Relaxed surfaces of Hg2TeBr3 (P21/c)

Miller indices refer to the conventional cell with roughly a = 7.7 Å, b = 10.2 Å, c = 11.9 Å, beta = 122.9°. A slab's termination, or an adsorbate's site, needn't be the most stable one. Unless it was free, the lattice is the bulk crystal's, which may come from another functional.

A (10-2) slab (24 Br, 16 Hg and 8 Te atoms), relaxed in r2SCAN+rVV10 with the first 20 atoms held:
48
Lattice="10.023 0 0 0 13.3057 0 0 0 24.2663" pbc="T T F"
Te 9.371 2.469 10.189
Te 5.664 9.122 10.189
Hg 4.297 5.42 10.276
Hg 0.715 12.073 10.276
Br 4.812 0.196 10.616
Br 0.2 6.849 10.616
Br 2.569 3.602 10.973
Br 2.442 10.255 10.973
Br 6.539 4.554 11.471
Br 8.495 11.206 11.471
Br 1.528 0.238 12.795
Br 3.484 6.891 12.795
Br 7.581 1.19 13.293
Br 7.454 7.843 13.293
Br 9.823 4.596 13.65
Br 5.211 11.249 13.65
Hg 5.726 6.025 13.99
Hg 9.308 12.678 13.99
Te 4.359 2.323 14.078
Te 0.652 8.976 14.078
Br 1.876 5.092 7.259
Br 3.136 11.745 7.259
Br 7.717 6.079 7.659
Br 7.318 12.732 7.659
Br 5.195 3.012 7.968
Br 9.839 9.665 7.968
Te 0.676 0.728 8.42
Te 4.336 7.381 8.42
Hg 9.735 4.661 8.602
Hg 5.3 11.314 8.602
Hg 3.109 1.79 8.823
Hg 1.902 8.442 8.823
Hg 6.926 1.46 9.604
Hg 8.109 8.113 9.604
Hg 1.914 3.332 14.662
Hg 3.097 9.985 14.662
Hg 8.121 3.002 15.443
Hg 6.914 9.655 15.443
Hg 4.723 0.131 15.664
Hg 0.288 6.784 15.664
Te 5.687 4.063 15.846
Te 9.347 10.716 15.846
Br 0.184 1.78 16.299
Br 4.828 8.433 16.299
Br 2.306 5.366 16.607
Br 2.705 12.019 16.607
Br 8.147 6.353 17.008
Br 6.887 13.006 17.008

A (001) slab (24 Br, 16 Hg and 8 Te atoms), relaxed in r2SCAN+rVV10 with the first 26 atoms held:
48
Lattice="7.593 0 0 0 10.023 0 0 0 33.8603" pbc="T T F"
Br 4.343 7.454 11.839
Br 0.087 2.442 12.094
Hg 1.817 0.715 12.986
Br 0.349 8.495 13.135
Te 4.512 0.652 13.207
Hg 4.901 3.124 14.208
Br 2.515 4.812 14.279
Br 6.344 5.211 14.618
Hg 3.958 6.899 14.689
Te 4.347 9.371 15.69
Br 0.917 1.528 15.761
Hg 7.042 9.308 15.91
Br 1.179 7.581 16.803
Br 4.516 2.569 17.058
Hg 6.247 4.297 17.95
Br 4.778 6.539 18.099
Te 1.348 4.359 18.17
Br 6.944 0.2 19.242
Hg 1.737 1.887 19.172
Br 3.181 9.823 19.582
Hg 0.795 8.136 19.652
Br 5.347 3.484 20.725
Te 1.184 5.664 20.654
Hg 3.879 5.726 20.874
Br 5.609 7.454 21.766
Br 1.353 2.442 22.021
Br 3.235 2.318 6.984
Br 3.909 6.27 8.214
Hg 4.977 3.622 8.26
Te 0.02 4.305 8.339
Br 5.942 0.224 9.096
Hg 1.052 1.982 9.308
Br 2.111 9.775 9.841
Hg 6.965 8.155 9.946
Hg 2.684 5.875 10.579
Te 7.567 5.679 10.783
Br 3.87 3.344 10.861
Br 1.825 8.356 22.999
Te 5.722 0.668 23.077
Hg 3.012 0.863 23.281
Hg 6.323 3.143 23.915
Br 3.585 4.764 24.019
Hg 4.644 6.993 24.552
Br 7.347 5.236 24.764
Te 5.675 9.317 25.521
Br 1.787 1.258 25.646
Hg 0.718 8.634 25.6
Br 2.461 7.329 26.877

A (011) slab (24 Br, 16 Hg and 8 Te atoms), relaxed in r2SCAN+rVV10 with the first 16 atoms held:
48
Lattice="7.593 0 0 1.2661 14.1074 0 0 0 28.8888" pbc="T T F"
Te 4.347 3.903 12.259
Hg 7.042 4.014 12.459
Hg 1.737 8.158 12.945
Br 5.347 10.385 12.926
Hg 3.958 1.443 13.287
Br 6.944 7.009 14.183
Br 1.179 3.415 14.309
Br 6.344 0.194 14.424
Br 3.781 13.779 14.464
Br 1.353 10.558 14.58
Br 3.181 6.964 14.705
Hg 6.167 12.53 15.602
Hg 0.795 5.815 15.943
Br 4.778 3.587 15.963
Hg 3.083 9.958 16.429
Te 5.778 10.069 16.63
Br 6.108 0.231 7.229
Br 7.926 3.754 7.222
Br 6.45 7.467 7.615
Hg 5.74 5.365 8.731
Br 4.789 10.806 9.007
Hg 1.966 3.377 9.107
Hg 8.058 13.21 9.273
Te 4.634 3.065 9.606
Hg 6.144 8.933 10.368
Te 1.25 9.266 10.515
Br 0.813 5.6 10.726
Br 0.518 1.707 10.869
Br 5.468 14.01 10.871
Br 4.404 7.112 10.969
Hg 3.854 11.967 11.369
Te 1.133 11.897 11.486
Te 1.399 2.076 17.402
Hg 6.271 2.006 17.519
Br 5.721 6.861 17.92
Br 2.014 12.266 18.019
Br 5.923 14.07 18.018
Br 1.719 8.373 18.163
Te 1.282 4.706 18.373
Hg 3.981 5.04 18.521
Te 5.491 10.907 19.283
Hg 2.067 0.762 19.616
Hg 8.159 10.596 19.782
Br 5.337 3.167 19.882
Hg 4.385 8.608 20.157
Br 3.675 6.505 21.274
Br 2.199 10.218 21.667
Br 4.017 13.741 21.66

A (10-2) slab (36 Br, 24 Hg and 12 Te atoms), relaxed in r2SCAN+rVV10 with the first 28 atoms held:
72
Lattice="10.023 0 0 0 13.3057 0 0 0 29.9316" pbc="T T F"
Br 6.539 4.554 11.471
Br 8.495 11.206 11.471
Br 1.528 0.238 12.795
Br 3.484 6.891 12.795
Br 7.581 1.19 13.293
Br 7.454 7.843 13.293
Br 9.823 4.596 13.65
Br 5.211 11.249 13.65
Hg 5.726 6.025 13.99
Hg 9.308 12.678 13.99
Te 4.359 2.323 14.078
Te 0.652 8.976 14.078
Hg 1.887 3.329 14.454
Hg 3.124 9.982 14.454
Hg 8.136 3.06 15.477
Hg 6.899 9.713 15.477
Hg 4.297 0.364 15.942
Te 5.664 4.066 15.854
Hg 0.715 7.017 15.942
Te 9.371 10.719 15.854
Br 0.2 1.793 16.282
Br 4.812 8.446 16.282
Br 2.442 5.199 16.638
Br 2.569 11.852 16.638
Br 8.495 6.151 17.136
Br 6.539 12.804 17.136
Br 3.484 1.836 18.461
Br 1.528 8.489 18.461
Br 1.873 5.067 7.332
Br 3.139 11.72 7.332
Br 7.744 6.058 7.676
Br 7.291 12.711 7.676
Br 5.166 3.036 7.955
Br 9.868 9.689 7.955
Te 0.663 0.717 8.465
Te 4.349 7.37 8.465
Hg 9.745 4.655 8.715
Hg 5.29 11.308 8.715
Hg 3.079 1.829 8.838
Hg 1.933 8.482 8.838
Hg 6.904 1.49 9.539
Hg 8.131 8.143 9.539
Te 9.329 2.431 10.242
Te 5.706 9.084 10.242
Hg 4.277 5.423 10.345
Hg 0.734 12.076 10.345
Br 4.817 0.259 10.628
Br 0.195 6.912 10.628
Br 2.566 3.583 11.054
Br 2.445 10.236 11.054
Br 7.456 2.807 18.877
Br 7.578 9.46 18.877
Br 5.206 6.131 19.303
Br 9.828 12.784 19.303
Hg 5.746 0.966 19.587
Hg 9.289 7.619 19.587
Te 0.694 3.958 19.689
Te 4.317 10.611 19.689
Hg 3.119 4.899 20.393
Hg 1.892 11.552 20.393
Hg 6.944 4.561 21.094
Hg 8.09 11.213 21.094
Hg 0.278 1.734 21.217
Hg 4.733 8.387 21.217
Te 9.36 5.672 21.467
Te 5.674 12.325 21.467
Br 4.857 3.354 21.977
Br 0.155 10.006 21.977
Br 2.279 0.331 22.256
Br 2.732 6.984 22.256
Br 8.15 1.322 22.6
Br 6.884 7.975 22.6
